Relaxed point defects in BaAlBO4 (Cm)

Each is one defect in a periodic cell, named by the atoms that it adds and removes. Nearby atoms may have rearranged, and its site needn't be the most stable one. Unless it was free, the lattice is the bulk crystal's, which may come from another functional.

Ni in place of one Al atom (Al7B8Ba8NiO32, charge -1, atomic moments summing to 1.9 μB), loosely relaxed in r2SCAN:
56
Lattice="-5.7348 0 8.2793 -8.806 -5.2038 0.0031 8.806 -5.2038 -0.0031" pbc="T T T"
Ba -4.447 -7.773 0.013
Ba -8.713 -5.204 0.024
Ba -0.023 -5.204 0.035
Ba -4.457 -2.651 0.026
O -4.551 -5.216 0.782
B -3.105 -5.216 0.896
B 1.278 -7.824 0.971
O -0.207 -7.711 0.951
O 4.282 -5.206 0.974
B 5.762 -5.211 0.982
O -0.205 -2.707 0.951
B 1.277 -2.573 0.983
O 1.884 -6.602 1.589
O -2.602 -6.414 1.627
O -2.6 -4.013 1.617
O 1.898 -3.791 1.59
O -2.544 -9.217 1.704
O -7.17 -3.788 1.729
O -2.553 -1.212 1.699
O -7.198 -6.609 1.757
Al -1.592 -7.787 1.995
Al 2.845 -5.201 1.959
Al -1.595 -2.637 1.988
Ni -5.935 -5.208 2.109
O 3.285 -5.205 3.636
O -1.107 -7.705 3.673
O -1.125 -2.728 3.669
O -5.26 -5.151 3.863
Ba -7.258 -7.765 4.131
Ba -2.742 -5.204 4.087
Ba -7.229 -2.643 4.118
Ba -2.891 -0.013 4.17
B -1.469 -7.789 5.108
O -7.316 -5.197 5.127
B 2.911 -5.202 5.064
B -1.469 -2.635 5.107
O -2.946 -7.805 5.208
B -5.822 -5.187 5.189
O 1.441 -5.212 5.165
O -2.943 -2.611 5.232
O -5.341 -9.204 5.716
O -9.702 -6.612 5.697
O -9.724 -3.816 5.713
O -5.323 -1.19 5.719
O -0.93 -6.621 5.833
O -0.926 -3.804 5.826
O -5.378 -6.409 5.897
O -5.393 -3.984 5.941
Al -8.755 -5.208 6.11
Al -4.402 -7.814 6.164
Al 0.036 -5.213 6.189
Al -4.401 -2.586 6.183
O -3.995 -7.929 7.845
O -8.314 -5.223 7.786
O 0.494 -5.209 7.867
O -3.986 -2.444 7.861

Ni in place of one Al atom (Al7B8Ba8NiO32, charge +1, atomic moments summing to 3.8 μB), relaxed in r2SCAN:
56
Lattice="-5.7348 0 8.2793 -8.806 -5.2038 0.0031 8.806 -5.2038 -0.0031" pbc="T T T"
Ba -0.027 -5.238 0.004
O -4.552 -5.297 0.921
B -3.032 -5.152 0.94
B 1.294 -2.66 0.939
B 1.342 -7.797 0.975
O 4.291 -5.242 1.026
B 5.765 -5.172 0.982
O -0.171 -2.742 0.986
O -0.115 -7.861 1.058
O 1.847 -6.571 1.589
O -2.465 -6.343 1.556
O 1.938 -3.766 1.65
O -2.445 -1.148 1.631
O -2.583 -9.154 1.685
O -7.175 -6.573 1.66
O -2.656 -3.954 1.682
O -6.891 -3.729 1.814
Al -1.578 -7.777 2.009
Ni -5.973 -5.265 2.034
Al 2.857 -5.209 2.005
Al -1.583 -2.604 2.008
O -1.151 -7.671 3.682
O -5.424 -5.548 3.723
O 3.279 -5.278 3.683
O -1.103 -2.641 3.674
Ba -2.869 -10.373 4.143
Ba -2.802 -5.165 4.146
Ba 1.485 -7.755 4.19
Ba 1.52 -2.61 4.161
B -1.505 -7.758 5.106
B 2.9 -5.235 5.101
B -1.477 -2.577 5.096
O -2.97 -7.745 5.223
B -5.872 -5.278 5.165
O -7.313 -5.126 5.181
O 1.428 -5.149 5.183
O -2.94 -2.498 5.195
O -9.663 -6.61 5.749
O -5.197 -4.085 5.653
O -9.764 -3.789 5.7
O -5.295 -9.272 5.758
O -0.929 -6.598 5.818
O -0.995 -3.797 5.783
O -5.454 -1.265 5.795
O -5.451 -6.468 5.914
Al -8.79 -5.163 6.116
Al -4.396 -2.607 6.127
Al -4.406 -7.847 6.184
Al -0.002 -5.171 6.166
O 0.431 -5.114 7.845
O -8.398 -5.049 7.81
O -4.001 -2.603 7.83
O -3.971 -7.941 7.873
Ba -1.319 -7.785 8.248
Ba -1.336 -2.65 8.233
Ba 3.045 -5.226 8.253

Ni in place of one Al atom (Al7B8Ba8NiO32, charge +3, atomic moments summing to 3.7 μB), loosely relaxed in r2SCAN:
56
Lattice="-5.7348 0 8.2793 -8.806 -5.2038 0.0031 8.806 -5.2038 -0.0031" pbc="T T T"
B 1.345 -7.713 0.947
O -4.596 -5.281 0.912
B 1.343 -2.625 0.934
B 5.788 -5.263 0.978
B -3.024 -5.246 0.985
O -0.097 -7.768 1.072
O 4.336 -5.208 1.119
O -0.114 -2.656 1.065
O -2.435 -9.214 1.467
O 1.85 -6.487 1.534
O -7.181 -6.477 1.605
O -2.586 -4.005 1.571
O -2.533 -6.395 1.706
O 2.014 -3.671 1.671
O -2.463 -1.196 1.722
O -6.846 -3.632 1.795
Al -1.565 -7.82 2.004
Ni -5.994 -5.189 2.017
Al 2.855 -5.154 2.007
Al -1.581 -2.649 2.034
O -1.166 -8.026 3.677
O -5.534 -5.432 3.714
O 3.205 -5.297 3.694
O -1.125 -2.858 3.688
Ba -2.892 -10.363 4.114
Ba -7.295 -7.757 4.156
Ba 1.503 -7.712 4.2
Ba -2.855 -5.155 4.17
B -1.492 -7.851 5.092
B 2.922 -5.194 5.121
B -1.481 -2.639 5.095
O -2.937 -7.669 5.234
B -5.89 -5.203 5.199
O -2.932 -2.464 5.2
O -7.317 -5.051 5.294
O 1.468 -5.031 5.281
O -9.604 -6.656 5.618
O -0.822 -6.637 5.584
O -5.197 -4.018 5.636
O -5.237 -9.216 5.692
O -5.432 -1.204 5.819
O -5.414 -6.4 5.88
O -9.846 -3.825 5.851
O -1.059 -3.837 5.874
Al -8.833 -5.204 6.136
Al -0.026 -5.204 6.146
Al -4.384 -2.556 6.135
Al -4.391 -7.783 6.166
O 0.347 -5.423 7.824
O -8.477 -5.325 7.843
O -4.009 -2.606 7.831
O -3.997 -7.895 7.854
Ba -1.333 -7.788 8.249
Ba 2.994 -5.153 8.224
Ba -1.339 -2.65 8.246
Ba -5.796 -5.174 8.264

Ni in place of one Al atom (Al7B8Ba8NiO32, charge -3), loosely relaxed in r2SCAN:
56
Lattice="-5.7348 0 8.2793 -8.806 -5.2038 0.0031 8.806 -5.2038 -0.0031" pbc="T T T"
Ba -0.036 -5.22 0.048
Ba -4.429 -7.593 0.136
Ba -4.412 -2.813 0.132
B 1.461 -7.719 0.971
B -2.839 -5.218 1.022
B 5.682 -5.229 0.955
B 1.449 -2.665 1.023
O 0.023 -8.083 1.106
O 4.206 -5.186 1.056
O 0.028 -2.259 1.184
O -4.146 -5.2 1.475
O -2.086 -4.007 1.487
O -2.559 -9.215 1.616
O -2.098 -6.407 1.57
Ni -6.422 -5.211 1.558
O -6.423 -3.396 1.604
O -6.402 -7.029 1.682
O 1.642 -6.449 1.667
O 1.599 -3.958 1.678
O -2.613 -1.227 1.7
Al -1.438 -7.935 2.016
Al 2.76 -5.188 2.014
Al -1.453 -2.5 2.03
O -1.11 -8.02 3.72
O 3.252 -5.165 3.675
O -1.147 -2.532 3.739
Ba -3.1 -5.212 3.92
O -5.603 -5.036 3.879
Ba -7.245 -7.626 4.026
Ba -7.216 -2.772 3.977
Ba 5.855 -5.23 4.154
B -1.577 -7.83 5.107
O -3.072 -7.736 5.07
B 2.868 -5.181 5.096
O -3.079 -2.745 5.14
B -1.586 -2.651 5.142
O -7.554 -5.217 5.217
O 1.42 -5.238 5.219
B -6.031 -5.14 5.195
O -5.392 -9.151 5.744
O -1.002 -6.647 5.725
O -5.279 -1.158 5.736
O -0.989 -3.805 5.796
O -9.993 -6.606 5.855
O -5.511 -6.374 5.87
O -10.005 -3.846 5.882
O -5.644 -3.924 5.989
Al -4.458 -7.731 6.14
Al -0.065 -5.241 6.144
Al -8.975 -5.225 6.177
Al -4.477 -2.644 6.188
O -3.98 -7.588 7.793
O -8.472 -5.272 7.82
O 0.344 -5.303 7.838
O -3.998 -2.763 7.843
Ba 3.111 -5.196 8.2

Ni in place of one Al atom (Al7B8Ba8NiO32, charge -2, atomic moments summing to 1.1 μB), loosely relaxed in r2SCAN:
56
Lattice="-5.7348 0 8.2793 -8.806 -5.2038 0.0031 8.806 -5.2038 -0.0031" pbc="T T T"
Ba -8.678 -5.156 0.04
Ba -0.019 -5.24 0.019
Ba 4.373 -2.609 0.016
Ba -4.57 -2.805 0.135
B 1.331 -7.727 0.925
O -4.475 -5.349 0.85
B -3.05 -5.332 0.892
O -0.246 -2.718 0.871
O -0.161 -7.816 0.997
B 5.736 -5.28 0.964
O 4.252 -5.219 0.982
B 1.224 -2.526 0.996
O -6.843 -3.652 1.463
O -2.532 -4.105 1.554
O 1.865 -3.734 1.581
O -2.51 -9.307 1.69
O -2.494 -6.489 1.659
O 1.776 -6.477 1.658
O -2.638 -1.301 1.684
O -7.374 -6.565 1.813
Al -1.611 -2.687 1.944
Al -1.55 -7.891 2.029
Al 2.822 -5.124 1.975
Ni -5.82 -5.564 2.255
O -1.178 -2.787 3.634
O -1.053 -7.942 3.704
O 3.29 -5.084 3.651
O -5.319 -4.571 3.843
Ba -7.172 -2.64 3.985
Ba -7.267 -7.756 4.137
Ba -2.886 -5.264 4.056
Ba -2.865 -0.065 4.166
B -1.468 -7.885 5.129
O -7.328 -5.151 5.099
B 2.928 -5.136 5.087
B -5.824 -4.978 5.128
B -1.469 -2.709 5.087
O -2.951 -7.851 5.151
O 1.474 -5.268 5.199
O -2.934 -2.664 5.278
O -9.651 -6.685 5.642
O -5.252 -6.254 5.618
O -5.18 -1.07 5.71
O -5.419 -9.093 5.769
O -0.919 -6.702 5.796
O -9.828 -3.906 5.84
O -0.918 -3.885 5.777
Al -4.416 -7.699 6.074
Al -8.755 -5.254 6.102
O -5.495 -3.874 6.078
Al 0.031 -5.297 6.174
Al -4.395 -2.535 6.225
O -4.06 -7.53 7.757
O -8.285 -5.413 7.763
O 0.475 -5.267 7.858
O -3.964 -2.324 7.899

Ni in place of one Al atom (Al7B8Ba8NiO32, atomic moments summing to 2.9 μB), loosely relaxed in r2SCAN:
56
Lattice="-5.7348 0 8.2793 -8.806 -5.2038 0.0031 8.806 -5.2038 -0.0031" pbc="T T T"
Ba -8.769 -5.203 0.004
Ba -0.02 -5.202 0.013
O -4.571 -5.202 0.859
B -3.083 -5.211 0.924
B 1.304 -7.802 0.967
O -0.173 -7.724 0.97
O 4.292 -5.203 1.003
B 5.77 -5.211 0.984
O -0.17 -2.675 0.977
B 1.308 -2.599 0.972
O 1.898 -6.61 1.6
O -2.598 -6.413 1.627
O -2.58 -4.013 1.618
O 1.896 -3.8 1.591
O -2.516 -9.215 1.679
O -2.53 -1.209 1.686
O -7.121 -6.619 1.779
O -7.136 -3.793 1.762
Al -1.58 -7.784 2
Ni -5.982 -5.199 2.043
Al 2.849 -5.203 1.979
Al -1.58 -2.633 2
O -1.109 -7.702 3.673
O 3.283 -5.194 3.659
O -1.116 -2.72 3.675
O -5.358 -5.162 3.761
Ba -2.785 -5.211 4.13
Ba -7.265 -7.808 4.17
Ba -11.679 -5.209 4.167
Ba -7.261 -2.607 4.161
B -1.48 -7.791 5.099
B 2.907 -5.202 5.083
B -1.482 -2.631 5.102
O -2.95 -7.815 5.2
O -7.325 -5.208 5.159
B -5.857 -5.195 5.16
O 1.435 -5.209 5.174
O -2.951 -2.607 5.208
O -9.721 -6.615 5.711
O -9.722 -3.805 5.712
O -5.347 -1.195 5.743
O -5.359 -9.207 5.754
O -0.947 -6.615 5.82
O -5.34 -6.401 5.833
O -0.945 -3.805 5.822
O -5.361 -3.997 5.866
Al -8.784 -5.21 6.112
Al -4.395 -7.822 6.165
Al 0.016 -5.212 6.176
Al -4.396 -2.583 6.172
O -8.369 -5.218 7.799
O -3.973 -7.924 7.853
O 0.468 -5.218 7.855
O -3.972 -2.462 7.859
Ba -1.34 -7.804 8.263
Ba -1.342 -2.609 8.265

Ni in place of one Al atom (Al7B8Ba8NiO32, charge +2, atomic moments summing to 4.7 μB), loosely relaxed in r2SCAN:
56
Lattice="-5.7348 0 8.2793 -8.806 -5.2038 0.0031 8.806 -5.2038 -0.0031" pbc="T T T"
O -4.578 -5.22 0.939
B -3.01 -5.17 0.942
B 1.31 -2.688 0.939
O -0.15 -7.798 1.005
B 1.304 -7.762 0.955
B 5.766 -5.181 0.989
O -0.148 -2.729 1.003
O 4.296 -5.26 1.055
O -2.527 -6.36 1.591
O -2.631 -3.968 1.648
O -2.427 -1.157 1.623
O -2.574 -9.164 1.673
O -7.115 -6.603 1.668
O 1.847 -6.606 1.65
O -7.014 -3.79 1.737
O 1.931 -3.795 1.655
Al -1.588 -7.779 2.005
Ni -5.984 -5.234 2.011
Al 2.863 -5.227 2.029
Al -1.574 -2.61 2.011
O -1.136 -7.716 3.67
O -5.472 -5.401 3.704
O 3.28 -5.3 3.705
O -1.111 -2.69 3.675
Ba -2.862 -10.366 4.134
Ba 1.485 -7.741 4.204
Ba -2.8 -5.172 4.156
Ba 1.518 -2.615 4.169
B -1.484 -7.771 5.092
B 2.918 -5.234 5.126
B -1.486 -2.596 5.094
O -2.943 -7.714 5.231
B -5.882 -5.245 5.182
O -7.314 -5.122 5.214
O 1.454 -5.113 5.217
O -2.947 -2.496 5.192
O -9.655 -6.631 5.723
O -5.211 -4.071 5.693
O -9.772 -3.801 5.711
O -5.254 -9.273 5.762
O -0.866 -6.616 5.777
O -5.422 -6.46 5.843
O -1.017 -3.813 5.793
O -5.457 -1.26 5.829
Al -8.809 -5.18 6.115
Al -4.389 -2.595 6.141
Al -4.387 -7.833 6.171
Al 0.004 -5.168 6.16
O -8.419 -5.118 7.813
O 0.402 -5.129 7.845
O -3.984 -2.625 7.841
O -3.969 -7.858 7.871
Ba -1.3 -7.753 8.207
Ba -1.318 -2.662 8.227
Ba -5.763 -5.228 8.256
Ba 3.018 -5.234 8.271

V in place of one Al atom (Al7B8Ba8O32V, charge +2), loosely relaxed in r2SCAN:
56
Lattice="-5.7348 0 8.2793 -8.806 -5.2038 0.0031 8.806 -5.2038 -0.0031" pbc="T T T"
B 1.308 -7.682 0.923
B 1.308 -2.725 0.924
O -0.121 -7.805 1.007
O -4.56 -5.202 1.017
B -2.907 -5.205 0.954
B 5.733 -5.204 0.981
O -0.123 -2.601 1.005
O 4.26 -5.202 1.067
O -2.51 -9.209 1.625
O -6.913 -6.592 1.611
O -2.514 -6.4 1.631
O -2.51 -4.012 1.631
O -6.911 -3.821 1.616
O -2.517 -1.205 1.62
O 1.852 -6.608 1.709
O 1.846 -3.804 1.71
Al -1.557 -7.815 2.008
V -5.967 -5.206 1.981
Al -1.557 -2.594 2.006
Al 2.843 -5.205 2.061
O -5.533 -5.209 3.634
O -1.11 -7.821 3.673
O 3.295 -5.205 3.732
O -1.11 -2.582 3.672
Ba -2.864 -10.405 4.132
Ba 1.487 -7.745 4.22
Ba -2.815 -5.212 4.179
Ba 1.493 -2.667 4.229
B -1.503 -7.817 5.088
B -1.502 -2.592 5.088
O -2.97 -7.802 5.174
O -7.361 -5.204 5.196
B -5.932 -5.206 5.215
O 1.447 -5.207 5.225
B 2.923 -5.206 5.15
O -2.968 -2.608 5.174
O -0.953 -6.61 5.746
O -5.352 -6.402 5.748
O -5.35 -4.011 5.747
O -0.951 -3.803 5.738
O -5.361 -9.208 5.839
O -9.763 -6.614 5.781
O -9.764 -3.798 5.777
O -5.361 -1.204 5.836
Al -8.828 -5.205 6.14
Al -0.019 -5.206 6.14
Al -4.394 -7.807 6.153
Al -4.393 -2.604 6.152
O -3.962 -7.695 7.847
O -8.39 -5.204 7.827
O 0.349 -5.204 7.827
O -3.965 -2.721 7.845
Ba -1.285 -7.734 8.211
Ba 2.939 -5.196 8.249
Ba -1.273 -2.677 8.214
Ba -5.736 -5.213 8.258

V in place of one Al atom (Al7B8Ba8O32V, atomic moments summing to 1.9 μB), loosely relaxed in r2SCAN:
56
Lattice="-5.7348 0 8.2793 -8.806 -5.2038 0.0031 8.806 -5.2038 -0.0031" pbc="T T T"
Ba 0.001 -5.175 0.01
O -4.527 -5.134 0.818
B -3.054 -5.218 0.872
B 1.287 -7.807 0.963
O -0.182 -7.675 0.953
B 5.738 -5.199 1.004
O 4.262 -5.114 1.036
B 1.313 -2.642 1.003
O -0.162 -2.545 0.985
O -2.492 -4.036 1.547
O 1.943 -6.657 1.609
O -2.636 -6.429 1.624
O -2.464 -9.238 1.682
O 1.734 -3.889 1.675
O -7.198 -3.82 1.734
O -2.616 -1.229 1.693
O -6.938 -6.727 1.773
Al -1.577 -7.774 1.991
V -5.952 -5.18 2.05
Al 2.819 -5.211 2.007
Al -1.588 -2.612 1.979
O -1.105 -7.675 3.668
O 3.268 -5.212 3.686
O -1.155 -2.694 3.661
O -5.311 -5.021 3.794
Ba -2.766 -5.212 4.095
Ba 1.513 -2.656 4.19
Ba -7.244 -2.613 4.157
Ba -2.906 -0.03 4.172
B -1.481 -7.79 5.091
O -7.327 -5.264 5.086
B 2.924 -5.208 5.115
B -1.492 -2.626 5.092
O -2.949 -7.863 5.189
O 1.457 -5.286 5.232
B -5.851 -5.159 5.161
O -2.952 -2.685 5.241
O -9.772 -6.585 5.688
O -9.667 -3.776 5.705
O -5.409 -9.167 5.757
O -0.999 -6.585 5.815
O -5.294 -6.356 5.817
O -0.862 -3.774 5.783
O -5.252 -1.154 5.792
O -5.485 -3.944 5.919
Al -8.764 -5.216 6.081
Al -4.397 -7.805 6.16
Al 0.013 -5.219 6.185
Al -4.398 -2.612 6.205
O -3.982 -7.934 7.848
O -8.323 -5.301 7.759
O 0.421 -5.234 7.871
O -3.95 -2.601 7.89
Ba -1.335 -2.587 8.231
Ba -5.738 -10.382 8.267
Ba -1.369 -7.757 8.255

V in place of one Al atom (Al7B8Ba8O32V, charge -2, atomic moments summing to 3 μB), loosely relaxed in r2SCAN:
56
Lattice="-5.7348 0 8.2793 -8.806 -5.2038 0.0031 8.806 -5.2038 -0.0031" pbc="T T T"
Ba -4.439 -7.79 0.028
Ba 0.003 -5.294 0.027
Ba -8.731 -5.187 0.03
Ba -4.526 -2.731 0.07
O -4.472 -5.298 0.73
B -3.044 -5.234 0.828
B 1.355 -7.838 0.949
O -0.322 -2.777 0.861
O -0.132 -7.84 1.016
O 4.247 -5.155 1.014
B 5.728 -5.231 1.004
B 1.138 -2.601 1.021
O -2.44 -6.423 1.507
O 1.894 -6.596 1.613
O -2.638 -4.046 1.622
O -6.909 -3.79 1.567
O -2.497 -9.268 1.724
O 1.733 -3.829 1.664
O -2.647 -1.257 1.708
O -7.47 -6.622 1.813
Al -1.557 -7.828 1.999
Al 2.806 -5.162 1.995
Al -1.651 -2.667 1.969
V -5.855 -5.517 2.217
O -1.08 -7.697 3.671
O 3.259 -5.209 3.672
O -1.222 -2.716 3.659
O -5.26 -4.508 3.9
Ba -2.86 -5.281 4.036
Ba -7.176 -2.625 4.035
Ba 1.495 -2.626 4.159
Ba -2.896 -0.061 4.188
O -7.276 -5.229 5.046
B -1.455 -7.826 5.098
B 2.93 -5.174 5.11
B -1.476 -2.675 5.12
O -2.923 -7.89 5.173
B -5.79 -4.969 5.158
O 1.477 -5.3 5.255
O -2.932 -2.665 5.355
O -5.417 -9.101 5.717
O -9.661 -6.644 5.688
O -5.162 -6.222 5.691
O -9.705 -3.859 5.666
O -0.88 -3.847 5.769
O -5.171 -1.076 5.78
O -0.957 -6.665 5.859
Al -4.394 -7.733 6.075
Al -8.706 -5.22 6.059
O -5.563 -3.863 6.119
Al 0.02 -5.268 6.203
Al -4.414 -2.567 6.269
O -8.241 -5.163 7.723
O -4.036 -7.752 7.772
O 0.446 -5.228 7.89
O -3.991 -2.447 7.951

V in place of one Al atom (Al7B8Ba8O32V, charge -4, atomic moments summing to 2.9 μB), loosely relaxed in r2SCAN:
56
Lattice="-5.7348 0 8.2793 -8.806 -5.2038 0.0031 8.806 -5.2038 -0.0031" pbc="T T T"
Ba -0.042 -5.236 0.032
Ba -4.528 -7.651 0.12
Ba -8.587 -5.144 0.069
B -2.923 -5.215 0.922
B 1.337 -2.741 0.859
O -0.129 -2.501 0.929
B 1.407 -7.709 1.001
B 5.736 -5.276 0.959
O 4.251 -5.154 1.02
O -0.027 -7.964 1.225
O -6.74 -6.783 1.202
O -2.314 -6.552 1.203
O -4.267 -5.135 1.32
O -6.584 -3.571 1.467
O -2.092 -4.222 1.645
O -2.702 -1.39 1.56
O -2.417 -9.401 1.746
O 1.78 -6.477 1.713
O 1.689 -3.865 1.752
Al -1.574 -7.904 1.981
Al 2.841 -5.144 2.043
Al -1.524 -2.614 1.964
V -6.089 -5.363 2.27
O -1.275 -7.518 3.644
O 3.265 -5.251 3.727
O -1.173 -2.594 3.668
Ba -3.048 -5.362 3.934
O -5.481 -4.528 3.956
Ba 1.452 -7.859 4.052
Ba -7.264 -7.772 4.091
Ba -2.934 -0.045 4.269
B -1.466 -7.781 5.079
B 2.862 -5.18 5.14
B -1.559 -2.685 5.089
O 1.406 -5.214 5.2
B -5.92 -4.988 5.244
O -3.064 -2.676 5.162
O -7.319 -5.435 5.277
O -2.883 -7.879 5.373
O -9.598 -3.846 5.42
O -5.098 -6.139 5.749
O -1.053 -3.895 5.728
O -5.472 -9.078 5.765
O -9.765 -6.701 5.78
O -0.861 -6.702 5.854
O -5.339 -1.125 5.851
Al -4.424 -7.708 6.122
Al -8.834 -5.255 6.077
O -5.81 -3.803 6.104
Al -0.031 -5.222 6.186
Al -4.499 -2.633 6.177
O -8.5 -4.963 7.747
O -4.153 -7.509 7.827
O 0.461 -5.168 7.849
O -4 -3.113 7.774
Ba -10.306 -2.859 8.202

V in place of one Al atom (Al7B8Ba8O32V, charge -3, atomic moments summing to 2.7 μB), loosely relaxed in r2SCAN:
56
Lattice="-5.7348 0 8.2793 -8.806 -5.2038 0.0031 8.806 -5.2038 -0.0031" pbc="T T T"
Ba -4.267 -7.785 0.003
Ba -4.516 -2.726 0.064
O -4.441 -5.31 0.806
O -0.364 -2.809 0.804
B 1.428 -7.852 0.948
B -3.028 -5.159 0.868
B 5.731 -5.23 1.014
O 4.263 -5.09 1.046
B 1.095 -2.626 1.023
O -0.017 -7.876 1.198
O -2.329 -6.352 1.488
O -6.758 -3.806 1.474
O 1.994 -6.611 1.554
O -2.444 -9.251 1.693
O -2.677 -3.995 1.707
O 1.645 -3.864 1.688
O -7.572 -6.631 1.824
O -2.648 -1.232 1.752
Al -1.526 -7.804 2.004
Al 2.8 -5.134 1.983
Al -1.632 -2.641 1.982
V -5.901 -5.612 2.18
O -1.096 -7.659 3.684
O 3.225 -5.337 3.658
O -1.188 -2.684 3.668
O -5.309 -4.553 3.847
Ba -7.176 -2.643 3.981
Ba -2.876 -5.273 4.063
Ba -2.92 -0.018 4.201
Ba -7.309 -7.819 4.274
B -1.449 -7.806 5.108
O -7.29 -5.205 5.075
B 2.922 -5.231 5.091
B -5.793 -4.993 5.128
B -1.517 -2.647 5.11
O -2.913 -7.86 5.195
O 1.463 -5.258 5.256
O -2.98 -2.636 5.29
O -5.288 -9.19 5.625
O -5.152 -6.254 5.608
O -9.71 -3.855 5.649
O -9.75 -6.595 5.7
O -0.974 -3.857 5.76
O -5.263 -1.15 5.807
O -0.94 -6.654 5.869
Al -4.412 -7.755 6.052
Al -8.714 -5.218 6.095
O -5.506 -3.919 6.101
Al 0.008 -5.23 6.208
Al -4.412 -2.588 6.291
O -4.09 -7.748 7.747
O -8.29 -4.947 7.758
O 0.41 -5.319 7.898
O -3.97 -2.468 7.97
Ba -5.705 -10.33 8.273
Ba -5.785 -5.399 8.253

V in place of one Al atom (Al7B8Ba8O32V, charge -1, atomic moments summing to 2.3 μB), loosely relaxed in r2SCAN:
56
Lattice="-5.7348 0 8.2793 -8.806 -5.2038 0.0031 8.806 -5.2038 -0.0031" pbc="T T T"
Ba 4.404 -7.77 0.015
Ba -4.479 -7.73 0.028
Ba 0.014 -5.152 0.023
Ba 0.02 -0.023 0.023
O -4.478 -5.111 0.801
O -0.241 -7.69 0.912
B -3.018 -5.123 0.864
B 1.365 -2.656 0.943
B 1.226 -7.845 1.005
O 4.26 -5.207 1.036
B 5.738 -5.143 0.986
O -0.115 -2.574 1.025
O -6.823 -6.69 1.496
O 1.841 -6.644 1.62
O -2.575 -6.337 1.585
O -2.477 -3.949 1.596
O -2.606 -9.133 1.696
O 1.837 -3.871 1.685
O -2.473 -1.121 1.658
O -7.333 -3.844 1.803
Al -1.614 -7.73 1.981
Al 2.827 -5.268 2.019
Al -1.542 -2.548 2.012
V -5.865 -5.029 2.114
O -1.169 -7.642 3.661
O 3.277 -5.312 3.695
O -1.08 -2.559 3.688
O -5.388 -5.763 3.828
Ba -2.87 -5.126 4.076
Ba 1.59 -2.609 4.08
Ba -2.879 -10.347 4.168
Ba -7.276 -2.616 4.168
B -1.493 -7.717 5.103
B 2.914 -5.265 5.123
O -7.334 -5.22 5.103
B -1.485 -2.545 5.109
B -5.853 -5.392 5.159
O 1.451 -5.152 5.224
O -2.96 -2.538 5.168
O -2.962 -7.743 5.265
O -5.248 -4.142 5.664
O -9.69 -3.739 5.686
O -5.231 -9.319 5.76
O -9.783 -6.537 5.786
O -0.944 -6.542 5.801
O -0.957 -3.734 5.797
O -5.435 -1.299 5.816
O -5.505 -6.522 6.055
Al -8.766 -5.163 6.097
Al -4.415 -2.683 6.104
Al -4.405 -7.863 6.236
Al -0.002 -5.133 6.173
O -8.263 -5.108 7.755
O -4.018 -2.833 7.788
O -3.965 -8.027 7.916
O 0.421 -5.115 7.858

V in place of one Al atom (Al7B8Ba8O32V, charge +1, atomic moments summing to 0.9 μB), loosely relaxed in r2SCAN:
56
Lattice="-5.7348 0 8.2793 -8.806 -5.2038 0.0031 8.806 -5.2038 -0.0031" pbc="T T T"
Ba -0.025 -5.251 0.009
B -2.998 -5.155 0.932
O -0.101 -7.908 1.042
B 1.345 -7.762 0.964
O -4.527 -5.299 0.97
O 4.259 -5.233 1.045
B 5.733 -5.183 0.992
O -0.184 -2.704 0.974
B 1.276 -2.667 0.951
O -2.416 -6.347 1.527
O -2.486 -1.16 1.649
O -2.586 -9.163 1.671
O -7.137 -6.574 1.685
O 1.8 -6.566 1.669
O -2.632 -3.963 1.689
O 1.888 -3.772 1.677
O -6.811 -3.742 1.694
Al -1.562 -7.794 1.991
V -5.963 -5.269 2.043
Al 2.829 -5.202 2.029
Al -1.584 -2.598 2.01
O -1.144 -7.705 3.668
O -5.437 -5.548 3.716
O 3.276 -5.238 3.704
O -1.106 -2.617 3.675
Ba -2.791 -5.172 4.15
Ba -2.877 -10.379 4.156
Ba 1.483 -7.739 4.185
Ba 1.506 -2.644 4.215
B -1.517 -7.77 5.088
B 2.918 -5.238 5.127
B -1.469 -2.575 5.101
O -2.987 -7.739 5.191
B -5.884 -5.284 5.18
O 1.447 -5.171 5.227
O -7.325 -5.107 5.159
O -2.929 -2.522 5.218
O -5.19 -4.107 5.678
O -9.79 -3.795 5.705
O -5.276 -9.284 5.81
O -9.659 -6.611 5.763
O -0.937 -6.603 5.789
O -0.963 -3.799 5.766
O -5.424 -1.278 5.785
O -5.5 -6.486 5.905
Al -8.789 -5.155 6.116
Al -4.389 -2.627 6.146
Al -4.409 -7.824 6.18
Al -0.008 -5.19 6.166
O 0.389 -5.156 7.85
O -8.386 -5.022 7.804
O -3.952 -7.785 7.862
O -3.994 -2.607 7.851
Ba -1.303 -7.781 8.228
Ba 2.989 -5.242 8.234
Ba -1.315 -2.661 8.213

Mn in place of one Al atom (Al7B8Ba8MnO32, charge +4), loosely relaxed in r2SCAN:
56
Lattice="-5.7348 0 8.2793 -8.806 -5.2038 0.0031 8.806 -5.2038 -0.0031" pbc="T T T"
Ba 0.008 -5.28 0.001
O -5.7 -5.177 0.447
B -2.625 -5.163 0.831
B 1.197 -2.927 0.784
B 1.264 -7.526 0.888
B 5.775 -5.2 0.959
O 4.309 -5.209 1.066
O -0.117 -2.681 1.075
O -2.3 -6.442 1.211
O 0.063 -8.014 1.308
O -2.487 -1.241 1.547
O 1.913 -3.79 1.576
O -2.466 -9.231 1.674
O 1.952 -6.633 1.674
O -2.483 -4.115 1.695
Al -1.549 -7.83 2.028
Mn -5.884 -5.301 2.038
Al -1.591 -2.611 2.048
Al 2.913 -5.182 2.057
O -7.443 -5.498 2.373
O -5.062 -6.573 2.581
O -5.34 -3.964 2.747
O -1.282 -7.414 3.664
O 3.247 -5.075 3.727
O -1.15 -2.606 3.696
Ba 5.912 -5.227 4.108
Ba 1.382 -7.752 4.188
Ba -2.916 -5.201 4.239
Ba 1.453 -2.67 4.166
B -1.543 -7.743 5.077
O 1.347 -5.219 5.142
B 2.818 -5.177 5.124
B -1.521 -2.599 5.113
O -2.985 -2.539 5.211
O -2.978 -7.919 5.267
O -7.28 -5.23 5.281
B -5.945 -5.196 5.513
O -9.641 -3.773 5.458
O -5.25 -6.366 5.695
O -9.704 -6.636 5.79
O -5.305 -4.017 5.791
O -1.045 -3.822 5.766
O -5.456 -1.193 5.765
O -5.516 -9.186 5.881
O -1.041 -6.618 5.886
Al -4.435 -7.877 6.139
Al -8.867 -5.169 6.062
Al -4.428 -2.517 6.122
Al -0.065 -5.2 6.152
O 0.391 -5.112 7.821
O -8.57 -4.909 7.783
O -4.079 -7.718 7.872
O -4.043 -2.519 7.859
Ba -1.323 -7.77 8.23
Ba -1.297 -2.682 8.207
Ba 2.959 -5.257 8.253
